Relaxed structures: MoTe2 on Mo0.75W0.25S2

In the stack, the two sheets are strained by up to about 3% to share a cell.

The stack (Mo25S32Te26W4), relaxed in r2SCAN+rVV10:
87
Lattice="12.7356 0 0 -6.3678 11.0294 0 0 0 24.3436" pbc="T T F"
S 0.003 1.84 7.002
S 3.181 1.84 7.005
S 6.371 1.84 7.004
S 9.549 1.84 7.004
S -1.592 4.596 7.002
S 1.592 4.592 7.004
S 4.776 4.596 7.003
S 7.96 4.592 7.004
S -3.181 7.354 7.004
S -0.003 7.355 7.006
S 3.187 7.354 7.004
S 6.365 7.354 7.005
S -4.776 10.11 7.002
S -1.592 10.107 7.004
S 1.592 10.11 7.002
S 4.776 10.107 7.003
Mo -1.591 2.764 8.555
W 1.593 2.757 8.558
Mo 4.776 2.763 8.559
W 7.96 2.758 8.559
Mo -3.178 5.512 8.558
Mo -0.004 5.512 8.558
Mo 3.189 5.512 8.559
Mo 6.363 5.512 8.56
Mo -4.777 8.277 8.558
W -1.592 8.272 8.56
Mo 1.592 8.279 8.559
W 4.775 8.272 8.558
Mo -6.363 11.026 8.554
Mo -3.189 11.025 8.558
Mo 0.004 11.027 8.558
Mo 3.178 11.028 8.556
S 0.004 1.837 10.104
S 3.182 1.836 10.113
S 6.372 1.84 10.114
S 9.552 1.842 10.109
S -1.588 4.596 10.112
S 1.594 4.59 10.112
S 4.775 4.595 10.118
S 7.962 4.594 10.114
S -3.181 7.353 10.115
S -0.002 7.355 10.117
S 3.185 7.356 10.114
S 6.362 7.355 10.115
S -4.779 10.108 10.11
S -1.592 10.106 10.115
S 1.59 10.114 10.113
S 4.773 10.11 10.106
Te 5.699 0.453 13.747
Te 3.25 3.002 13.748
Te 6.676 3.846 13.746
Te -2.633 4.695 13.749
Te 0.798 5.545 13.748
Te 4.23 6.39 13.747
Te 7.659 7.24 13.747
Te -1.649 8.089 13.746
Te 1.78 8.934 13.748
Te 9.124 1.298 13.752
Te -0.181 2.152 13.754
Te 5.211 9.783 13.753
Te -4.095 10.636 13.75
Mo 0.311 0.17 15.549
Mo 3.739 1.019 15.548
Mo 7.167 1.867 15.549
Mo 10.595 2.715 15.549
Mo 1.29 3.565 15.549
Mo 4.718 4.412 15.549
Mo 8.147 5.26 15.548
Mo -1.16 6.109 15.548
Mo 2.27 6.957 15.548
Mo 5.699 7.805 15.549
Mo -3.608 8.654 15.548
Mo -0.18 9.502 15.547
Mo 3.249 10.35 15.549
Te 5.698 0.453 17.347
Te 9.127 1.301 17.347
Te -0.18 2.15 17.347
Te 3.249 2.998 17.347
Te 6.678 3.846 17.347
Te -2.629 4.695 17.347
Te 0.8 5.543 17.347
Te 4.229 6.392 17.347
Te 7.658 7.24 17.347
Te -1.649 8.089 17.346
Te 1.78 8.937 17.347
Te 5.208 9.786 17.347
Te -4.099 10.634 17.347
